Relaxed structures: Cmc21 Si2N2O(110) on R-3c GaF3(01-12)

1 cell of Si2N2O(110) on 1 of GaF3(01-12), with [001] along [2-1-10]; the film is strained by −0.2% and −0.4% in the plane and +0.0% along its normal. The learned potential PET-MAD placed the film on the substrate, for up to three pairs of terminations. DFT then relaxed up to 6 Å on each side of the interface, with the rest of the substrate held and the rest of the film rigid, and the same atoms of each slab alone.

The strained slab of Cmc21 Si2N2O(110) alone (16 N, 8 O and 16 Si atoms), relaxed in r2SCAN+rVV10:
40
Lattice="4.8291 0 0 0 5.2051 0 0 0 30.24" pbc="T T F"
N 2.086 1.908 6.561
Si 3.591 1.552 6.966
O 4.182 0.074 7.083
N 4.531 2.715 7.712
Si 1.396 2.49 7.959
Si 3.784 4.168 8.241
N 2.104 3.994 8.518
O 1.584 1.421 9.208
N 4.515 4.681 9.708
Si 1.364 5.079 9.65
N 2.103 4.871 11.192
Si 3.775 4.499 11.257
O 4.048 2.989 11.779
N 4.52 0.391 12.36
Si 1.364 0.165 12.669
Si 3.78 1.847 12.901
N 2.107 1.62 13.213
O 1.632 4.229 13.792
Si 1.364 2.717 14.317
N 4.519 2.344 14.379
Si 3.778 2.175 15.922
N 2.105 2.55 15.86
O 4.048 0.664 16.448
N 4.52 3.272 17.029
Si 1.364 3.046 17.338
Si 3.78 4.728 17.571
N 2.107 4.5 17.882
O 1.632 1.905 18.461
N 4.518 0.026 19.044
Si 1.361 0.392 18.982
N 2.101 0.21 20.526
Si 3.778 5.025 20.584
O 4.011 3.481 21.03
N 4.516 0.907 21.712
Si 1.367 0.729 21.992
Si 3.808 2.406 22.272
N 2.115 2.184 22.509
O 1.761 4.818 23.148
Si 1.172 3.339 23.262
N 4.495 2.986 23.677
